Relaxed structures from a DFT study of interstitial B at the Σ9 (221)[1-10] symmetric tilt grain boundary in CsCl-type RuAl

They can include metastable forms and reference structures, such as a clean host or a free molecule. Learned potentials proposed many of the starting structures, and made any amorphous part.

A bicrystal and its third vector (Al72BRu72), relaxed in r2SCAN:
145
Lattice="6.328 6.328 0.0014 -6.328 6.328 0.0133 -0.0229 0.0283 24.5279" pbc="T T T"
Al 2.11 9.14 0.018
Ru -4.219 7.87 1.274
Ru -0.002 7.872 1.269
Ru 4.223 7.871 1.269
Al -2.111 6.264 1.667
Al 2.11 6.269 1.655
Al 0.002 12.594 1.67
Ru -4.219 4.901 2.186
Ru 0 4.904 2.188
Ru 4.219 4.905 2.185
Al 2.11 3.619 2.641
Al -2.11 3.619 2.65
Al 0 9.949 2.65
Ru -0.001 2.113 2.937
Ru -2.107 8.44 2.948
Ru 2.108 8.44 2.936
Al -4.218 7.005 3.689
Al -0.003 7.008 3.691
Al 4.22 7.006 3.692
Ru 2.107 5.638 4.144
Ru -2.109 5.632 4.162
Ru 0.001 11.963 4.167
Al 0 4.193 4.645
Al -2.11 10.528 4.645
Al 2.11 10.514 4.645
Ru -2.112 2.814 5.095
Ru 2.11 2.811 5.08
Ru 0.001 9.147 5.092
Al 0.001 1.443 5.564
Al -2.107 7.769 5.569
Al 2.108 7.764 5.56
Ru -4.216 6.324 6.114
Ru -0.005 6.328 6.119
Ru 4.224 6.33 6.125
Al 2.108 4.9 6.599
Al -2.109 4.876 6.661
Al 0.005 11.217 6.668
Ru 0.003 3.515 7.123
Ru -2.11 9.849 7.105
Ru 2.11 9.832 7.126
Al -2.107 2.137 7.59
Al -4.218 8.447 7.565
Al 0.003 8.464 7.576
Ru 0.006 0.699 8.073
Ru -2.109 7.013 8.071
Ru 2.109 7.01 8.064
Al -4.209 5.622 8.522
Al -0.016 5.649 8.571
Al 4.227 5.639 8.574
Ru 2.092 4.209 9.16
Ru -2.115 4.221 9.284
Ru 0.019 10.56 9.281
Al -2.04 9.063 9.49
Al -0.006 2.729 9.574
Al 2.111 9.039 9.583
Ru -4.201 7.746 10.053
Ru 4.214 7.749 10.06
Ru -0.008 7.765 10.056
Al 2.089 6.377 10.545
Al -0.017 0.078 10.575
Al -2.1 6.373 10.596
B 2.654 3.247 10.894
Ru -4.246 4.794 10.976
Ru -0.006 4.789 11.015
Ru 4.163 4.786 11.018
Al -2.14 3.532 12.203
Ru -2.263 8.537 12.239
Ru 0.021 2.181 12.256
Al -4.272 6.922 12.278
Al -0.031 6.968 12.258
Al 4.189 6.984 12.269
Ru 2.072 8.469 12.258
Al -0.057 9.86 12.256
Al 2.03 3.577 13.051
Ru -4.254 4.799 13.547
Ru -0.136 4.856 13.561
Ru 4.261 4.867 13.567
Al -0.029 0.12 13.962
Al 2.064 6.405 13.991
Al -2.169 6.455 13.972
Ru -0.064 7.818 14.449
Ru -4.265 7.769 14.493
Ru 4.186 7.812 14.465
Al 2.062 9.068 14.937
Al -0.021 2.784 14.958
Al -2.186 9.118 14.97
Ru -2.169 4.265 15.243
Ru -0.034 10.59 15.246
Ru 2.063 4.303 15.416
Al -4.267 5.682 15.984
Al -0.053 5.719 15.983
Al 4.179 5.719 15.989
Ru -0.041 0.753 16.464
Ru -2.159 7.081 16.473
Ru 2.061 7.087 16.472
Al -2.151 2.192 16.94
Al -0.052 8.519 16.937
Al 2.064 2.183 16.956
Ru -0.048 3.572 17.408
Ru -2.153 9.898 17.423
Ru 2.063 9.892 17.401
Al -2.156 4.941 17.859
Al 2.064 4.96 17.922
Al -0.046 11.268 17.862
Ru -4.265 6.384 18.428
Ru -0.053 6.391 18.419
Ru 4.179 6.391 18.42
Al -0.046 1.504 18.965
Al -2.156 7.831 18.978
Al 2.064 7.826 18.972
Ru -2.158 2.876 19.432
Ru 2.063 2.869 19.442
Ru -0.043 9.202 19.432
Al -0.045 4.251 19.882
Al 4.172 4.251 19.882
Al 2.063 10.578 19.879
Ru -2.155 5.691 20.359
Ru 2.063 5.698 20.38
Ru -0.047 12.019 20.36
Al -0.049 7.069 20.846
Al 4.175 7.07 20.846
Al -4.265 7.061 20.856
Ru -0.044 2.171 21.585
Ru -2.157 8.499 21.599
Ru 2.063 8.501 21.593
Al -2.152 3.678 21.875
Al 2.064 3.677 21.88
Al -0.049 10.005 21.875
Ru -4.264 4.959 22.334
Ru -0.046 4.962 22.338
Ru 4.173 4.963 22.337
Al -2.154 6.324 22.855
Al 2.063 6.327 22.87
Al -0.046 12.652 22.856
Ru -4.264 7.927 23.273
Ru -0.043 7.932 23.265
Ru 4.17 7.933 23.265
Al -0.023 2.841 24.521
Ru -2.133 4.237 24.526
Ru 2.086 4.238 24.526
Al -4.242 5.744 24.524
Al -0.027 5.747 24.527
Al 4.2 5.748 24.525
Al -2.133 9.17 24.537
Ru -0.022 10.564 24.526
